Relaxed structures: P-3m1 SrMg2Sb2(0001) on I-42d ZnSnP2(110)

7 cells of SrMg2Sb2(0001) on 3 of ZnSnP2(110), with [1-100] along [1-10]; the film is strained by +2.6% and −2.5% in the plane and +0.1% along its normal. The learned potential PET-MAD placed the film on the substrate, for up to three pairs of terminations. DFT then relaxed up to 6 Å on each side of the interface, with the rest of the substrate held and the rest of the film rigid, and the same atoms of each slab alone.

The interface (42 Mg, 72 P, 42 Sb, 36 Sn, 21 Sr and 36 Zn atoms), relaxed in r2SCAN+rVV10:
249
Lattice="4.5909 6.5062 0 -16.1263 6.5062 0 0 0 60.48" pbc="T T F"
P -5.671 3.892 7.422
P 1.235 3.892 7.422
P -7.986 10.398 7.422
P -1.019 0.788 7.486
P -10.24 7.294 7.486
P -3.334 7.294 7.486
Sn -12.412 6.217 8.046
Sn -5.507 6.217 8.046
Sn 1.399 6.217 8.046
Zn -0.829 3.083 8.079
Zn -10.05 9.589 8.079
Zn -3.144 9.589 8.079
Zn -4.665 3.29 9.517
Zn 2.241 3.29 9.517
Zn -6.98 9.797 9.517
P -9.287 3.985 9.573
P -2.381 3.985 9.573
Sn -16.095 6.495 9.633
Sn -9.19 6.495 9.633
Sn -2.284 6.495 9.633
P -11.602 10.491 9.573
P -13.77 7.426 9.743
P -6.864 7.426 9.743
P 0.041 7.426 9.743
P -5.707 4.122 11.532
P 1.199 4.122 11.532
P -8.022 10.628 11.532
Sn -1.162 3.244 11.648
Sn -10.382 9.75 11.648
Sn -3.477 9.75 11.648
P -1.186 0.732 11.731
Zn -12.661 6.502 11.658
Zn -5.755 6.502 11.658
Zn 1.15 6.502 11.658
P -10.407 7.238 11.731
P -3.501 7.238 11.731
P -13.876 7.248 13.544
P -6.97 7.248 13.544
P -0.065 7.248 13.544
Zn 0 0 13.631
Sn -4.61 3.253 13.631
Sn 2.296 3.253 13.631
Zn -9.22 6.506 13.631
Zn -2.315 6.506 13.631
Sn -6.925 9.759 13.631
P -9.165 4.138 13.718
P -2.26 4.138 13.718
P -11.48 10.644 13.718
P -1.102 0.884 15.535
P -10.323 7.391 15.535
P -3.417 7.391 15.535
Zn -8.063 3.253 15.622
Zn -1.157 3.253 15.622
Sn -12.673 6.506 15.622
Sn -5.768 6.506 15.622
Sn 1.138 6.506 15.622
Zn -10.378 9.759 15.622
P -5.813 3.995 15.709
P 1.093 3.995 15.709
P -8.128 10.502 15.709
P -9.266 3.995 17.526
P -2.36 3.995 17.526
P -11.581 10.502 17.526
Sn 0 0 17.613
Zn -4.61 3.253 17.613
Zn 2.296 3.253 17.613
Sn -9.22 6.506 17.613
Sn -2.315 6.506 17.613
Zn -6.925 9.759 17.613
P -13.776 7.391 17.7
P -6.87 7.391 17.7
P 0.036 7.391 17.7
P -5.713 4.138 19.516
P 1.193 4.138 19.516
P -8.027 10.644 19.516
Sn -8.063 3.253 19.603
Sn -1.157 3.253 19.603
Zn -12.673 6.506 19.603
Zn -5.768 6.506 19.603
Zn 1.138 6.506 19.603
Sn -10.378 9.759 19.603
P -1.203 0.742 19.691
P -10.423 7.248 19.691
P -3.518 7.248 19.691
P -13.876 7.248 21.507
P -6.97 7.248 21.507
P -0.065 7.248 21.507
Zn 0 0 21.594
Sn -4.61 3.253 21.594
Sn 2.296 3.253 21.594
Zn -9.22 6.506 21.594
Zn -2.315 6.506 21.594
Sn -6.925 9.759 21.594
P -9.165 4.138 21.681
P -2.26 4.138 21.681
P -11.48 10.644 21.681
P -1.102 0.884 23.498
P -10.323 7.391 23.498
P -3.417 7.391 23.498
Zn -8.063 3.253 23.585
Zn -1.157 3.253 23.585
Sn -12.673 6.506 23.585
Sn -5.768 6.506 23.585
Sn 1.138 6.506 23.585
Zn -10.378 9.759 23.585
P -5.813 3.995 23.672
P 1.093 3.995 23.672
P -8.128 10.502 23.672
P -9.289 4.011 25.441
P -2.342 3.996 25.475
P -11.544 10.453 25.515
Sn -11.507 12.976 25.545
Zn -4.579 3.258 25.559
Zn 2.3 3.261 25.616
Sn -9.254 6.511 25.615
Sn -2.31 6.507 25.573
P -6.895 7.411 25.643
P 0.034 7.411 25.637
Zn -6.929 9.774 25.598
P -13.761 7.388 25.691
P -5.688 4.149 27.445
Sn -1.13 3.237 27.543
Sn -8.036 3.298 27.476
P 1.187 4.208 27.528
Zn -5.774 6.496 27.492
P -1.229 0.732 27.595
Zn 1.09 6.576 27.559
P -3.545 7.295 27.628
Sn -10.262 9.689 27.573
P -7.926 10.638 27.596
Zn -12.752 6.493 27.66
P -10.459 7.173 27.761
Zn -15.793 6.434 29.068
Zn -2.043 6.483 29.221
P -6.884 7.111 29.437
P -2.3 4.196 29.524
P 0.079 7.285 29.532
Sn -13.759 9.726 29.549
Sn -4.66 3.278 29.568
Zn -9.11 6.401 29.597
Sn -6.705 9.552 29.598
P -11.426 10.658 29.553
P -8.939 3.97 29.701
P -13.749 7.241 29.722
Mg -3.168 8.892 31.642
Mg 0.938 6.332 31.734
Mg -10.936 9.725 31.844
Mg -6.887 6.747 31.858
Mg -15.167 7.607 31.92
Mg -2.622 4.01 31.997
Mg -11.571 5.082 32.015
Sb -5.626 4.203 32.274
Sb 2.222 3.66 32.444
Sb -9.77 7.151 32.415
Sb -1.734 1.54 32.832
Sb -1.749 6.508 32.769
Sb -5.725 9.122 32.861
Sb -9.499 11.774 33.082
Sr -4.567 1.946 34.707
Sr -0.366 3.862 34.716
Sr -8.646 4.771 34.729
Sr -4.307 6.57 34.725
Sr -12.518 7.551 34.73
Sr 3.866 5.668 34.762
Sr -8.35 9.297 34.8
Sb 0.845 1.35 36.751
Sb -3.107 4.138 36.751
Sb -11.329 5.067 36.751
Sb 1.165 5.997 36.751
Sb -7.058 6.926 36.751
Sb -2.787 8.785 36.751
Sb -11.01 9.715 36.751
Mg -1.875 1.689 37.649
Mg 2.396 3.548 37.649
Mg -5.827 4.477 37.649
Mg -1.556 6.336 37.649
Mg -9.779 7.266 37.649
Mg -5.507 9.125 37.649
Mg -9.459 11.913 37.649
Mg 0.83 1.324 39.649
Mg -3.122 4.112 39.649
Mg -11.345 5.042 39.649
Mg 1.15 5.971 39.649
Mg -7.073 6.901 39.649
Mg -2.802 8.76 39.649
Mg -11.025 9.689 39.649
Sb -1.892 1.665 40.549
Sb 2.379 3.524 40.549
Sb -5.843 4.454 40.549
Sb -1.572 6.312 40.549
Sb -9.795 7.242 40.549
Sb -5.524 9.101 40.549
Sb -9.476 11.889 40.549
Sr -4.635 1.971 42.567
Sr -0.363 3.83 42.567
Sr -8.586 4.759 42.567
Sr 3.908 5.688 42.567
Sr -4.315 6.618 42.567
Sr -12.538 7.547 42.567
Sr -8.267 9.406 42.567
Sb 0.845 1.35 44.584
Sb -3.107 4.138 44.584
Sb -11.329 5.067 44.584
Sb 1.165 5.997 44.584
Sb -7.058 6.926 44.584
Sb -2.787 8.785 44.584
Sb -11.01 9.715 44.584
Mg -1.875 1.689 45.482
Mg 2.396 3.548 45.482
Mg -5.827 4.477 45.482
Mg -1.556 6.336 45.482
Mg -9.779 7.266 45.482
Mg -5.507 9.125 45.482
Mg -9.459 11.913 45.482
Mg 0.83 1.324 47.482
Mg -3.122 4.112 47.482
Mg -11.345 5.042 47.482
Mg 1.15 5.971 47.482
Mg -7.073 6.901 47.482
Mg -2.802 8.76 47.482
Mg -11.025 9.689 47.482
Sb -1.892 1.665 48.382
Sb 2.379 3.524 48.382
Sb -5.843 4.454 48.382
Sb -1.572 6.312 48.382
Sb -9.795 7.242 48.382
Sb -5.524 9.101 48.382
Sb -9.476 11.889 48.382
Sr -4.619 1.988 50.374
Sr -0.347 3.847 50.374
Sr -8.57 4.776 50.374
Sr 3.924 5.705 50.374
Sr -4.299 6.635 50.374
Sr -12.522 7.564 50.374
Sr -8.251 9.423 50.374
Sb 0.856 1.362 52.485
Sb -3.096 4.151 52.485
Sb -11.319 5.08 52.485
Sb 1.175 6.01 52.485
Sb -7.048 6.939 52.485
Sb -2.776 8.798 52.485
Sb -10.999 9.727 52.485
Mg -1.864 1.708 53.038
Mg 2.408 3.567 53.038
Mg -5.816 4.496 53.038
Mg -1.544 6.355 53.038
Mg -9.767 7.285 53.038
Mg -5.496 9.143 53.038
Mg -9.447 11.932 53.038

The strained slab of P-3m1 SrMg2Sb2(0001) alone (42 Mg, 42 Sb and 21 Sr atoms), relaxed in r2SCAN+rVV10:
105
Lattice="4.5909 6.5062 0 -16.1263 6.5062 0 0 0 34.56" pbc="T T F"
Mg 0.835 1.296 6.808
Mg -3.116 4.086 6.806
Mg -11.339 5.016 6.806
Mg 1.155 5.945 6.809
Mg -7.067 6.875 6.806
Mg -2.796 8.734 6.807
Mg -11.02 9.663 6.806
Sb -1.881 1.641 7.367
Sb 2.39 3.498 7.367
Sb -5.833 4.428 7.367
Sb -1.562 6.288 7.369
Sb -9.784 7.217 7.366
Sb -5.513 9.076 7.367
Sb -9.465 11.864 7.372
Sr -4.625 1.939 9.475
Sr -0.354 3.797 9.475
Sr -8.577 4.726 9.475
Sr 3.917 5.655 9.475
Sr -4.306 6.585 9.475
Sr -12.528 7.515 9.475
Sr -8.257 9.375 9.473
Sb 0.869 1.336 11.468
Sb -3.082 4.124 11.468
Sb -11.305 5.054 11.468
Sb 1.189 5.983 11.468
Sb -7.034 6.912 11.468
Sb -2.763 8.771 11.468
Sb -10.986 9.701 11.468
Mg -1.851 1.675 12.366
Mg 2.42 3.534 12.366
Mg -5.803 4.463 12.366
Mg -1.532 6.322 12.366
Mg -9.754 7.252 12.366
Mg -5.483 9.111 12.366
Mg -9.435 11.899 12.366
Mg 0.854 1.31 14.366
Mg -3.097 4.098 14.366
Mg -11.32 5.028 14.366
Mg 1.174 5.957 14.366
Mg -7.049 6.887 14.366
Mg -2.778 8.746 14.366
Mg -11.001 9.675 14.366
Sb -1.868 1.651 15.265
Sb 2.404 3.51 15.265
Sb -5.819 4.44 15.265
Sb -1.548 6.298 15.265
Sb -9.771 7.228 15.265
Sb -5.5 9.087 15.265
Sb -9.451 11.875 15.265
Sr -4.61 1.957 17.284
Sr -0.339 3.816 17.284
Sr -8.562 4.745 17.284
Sr 3.932 5.675 17.284
Sr -4.291 6.604 17.284
Sr -12.514 7.533 17.284
Sr -8.242 9.392 17.284
Sb 0.869 1.336 19.301
Sb -3.082 4.124 19.301
Sb -11.305 5.054 19.301
Sb 1.189 5.983 19.301
Sb -7.034 6.912 19.301
Sb -2.763 8.771 19.301
Sb -10.986 9.701 19.301
Mg -1.851 1.675 20.199
Mg 2.42 3.534 20.199
Mg -5.803 4.463 20.199
Mg -1.532 6.322 20.199
Mg -9.754 7.252 20.199
Mg -5.483 9.111 20.199
Mg -9.435 11.899 20.199
Mg 0.854 1.31 22.199
Mg -3.097 4.098 22.199
Mg -11.32 5.028 22.199
Mg 1.174 5.957 22.199
Mg -7.049 6.887 22.199
Mg -2.778 8.746 22.199
Mg -11.001 9.675 22.199
Sb -1.868 1.651 23.098
Sb 2.404 3.51 23.098
Sb -5.819 4.44 23.098
Sb -1.548 6.298 23.098
Sb -9.771 7.228 23.098
Sb -5.5 9.087 23.098
Sb -9.451 11.875 23.098
Sr -4.595 1.974 25.091
Sr -0.323 3.833 25.091
Sr -8.546 4.762 25.091
Sr 3.948 5.691 25.091
Sr -4.275 6.621 25.091
Sr -12.498 7.551 25.091
Sr -8.227 9.409 25.091
Sb 0.88 1.348 27.202
Sb -3.072 4.137 27.202
Sb -11.295 5.066 27.202
Sb 1.199 5.996 27.202
Sb -7.024 6.925 27.202
Sb -2.752 8.784 27.202
Sb -10.975 9.714 27.202
Mg -1.84 1.694 27.754
Mg 2.432 3.553 27.754
Mg -5.791 4.482 27.754
Mg -1.52 6.341 27.754
Mg -9.743 7.271 27.754
Mg -5.472 9.13 27.754
Mg -9.423 11.918 27.754
